Relaxed surfaces of CoNiSn3 (Pnma)

Miller indices refer to the conventional cell with roughly a = 12.5 Å, b = 4.1 Å, c = 7.1 Å. A slab's termination, or an adsorbate's site, needn't be the most stable one. Unless it was free, the lattice is the bulk crystal's, which may come from another functional.

A (100) slab with S added as an adsorbate (Co8Ni8SSn24), relaxed in RPBE with the first 28 atoms held:
41
Lattice="4.2117 7.2838 0 -4.2117 7.2838 0 0 0 25.2375" pbc="T T F"
Sn 1.053 2.996 5.988
Sn -1.053 6.748 5.976
Sn 3.159 6.748 5.976
Sn 1.053 10.28 5.988
Ni -1.053 4.271 6.909
Co -3.159 7.889 6.93
Co 1.053 7.889 6.93
Ni -1.053 11.554 6.909
Sn -1.053 1.828 8.185
Sn -3.159 5.468 8.16
Sn 1.053 5.468 8.16
Sn -1.053 9.112 8.185
Co -1.053 4.241 9.444
Co -1.053 11.525 9.444
Ni -3.159 7.901 9.453
Ni 1.053 7.901 9.453
Sn 1.053 3.076 10.442
Sn -1.053 6.648 10.447
Sn 3.159 6.648 10.447
Sn 1.053 10.36 10.442
Sn -1.053 4.208 12.296
Sn -3.159 7.92 12.29
Sn 1.053 7.92 12.29
Sn -1.053 11.492 12.296
Co 1.053 3.043 13.293
Ni -1.053 6.666 13.285
Ni 3.159 6.666 13.285
Co 1.053 10.327 13.293
Sn 1.053 12.742 14.486
Sn 1.053 5.45 14.581
Sn -1.029 9.104 14.605
Sn 3.135 9.104 14.605
Ni 1.053 2.99 15.726
Co -1.04 6.682 15.811
Co 3.146 6.682 15.811
Ni 1.053 10.282 15.867
Sn -3.159 7.724 16.832
Sn 1.053 7.791 16.831
Sn -1.114 4.324 16.883
Sn -0.992 11.608 16.883
S 1.053 3.175 17.976

A (100) slab with S added as an adsorbate (Co8Ni8SSn24), relaxed in RPBE with the first 28 atoms held:
41
Lattice="4.2117 7.2838 0 -4.2117 7.2838 0 0 0 25.2375" pbc="T T F"
Sn 1.053 2.996 5.988
Sn -1.053 6.748 5.976
Sn 3.159 6.748 5.976
Sn 1.053 10.28 5.988
Ni -1.053 4.271 6.909
Co -3.159 7.889 6.93
Co 1.053 7.889 6.93
Ni -1.053 11.554 6.909
Sn -1.053 1.828 8.185
Sn -3.159 5.468 8.16
Sn 1.053 5.468 8.16
Sn -1.053 9.112 8.185
Co -1.053 4.241 9.444
Co -1.053 11.525 9.444
Ni -3.159 7.901 9.453
Ni 1.053 7.901 9.453
Sn 1.053 3.076 10.442
Sn -1.053 6.648 10.447
Sn 3.159 6.648 10.447
Sn 1.053 10.36 10.442
Sn -1.053 4.208 12.296
Sn -3.159 7.92 12.29
Sn 1.053 7.92 12.29
Sn -1.053 11.492 12.296
Co 1.053 3.043 13.293
Ni -1.053 6.666 13.285
Ni 3.159 6.666 13.285
Co 1.053 10.327 13.293
Sn -1.054 9.095 14.507
Sn -1.052 1.819 14.605
Sn 1.067 5.451 14.595
Sn 1.036 12.738 14.597
Co 3.154 6.696 15.729
Ni 1.037 3.029 15.841
Co -1.061 6.667 15.81
Ni 1.069 10.318 15.837
Sn -1.054 4.304 16.819
Sn -3.105 7.873 16.846
Sn 0.986 7.878 16.829
Sn -1.053 11.49 16.89
S 3.149 6.571 18.021
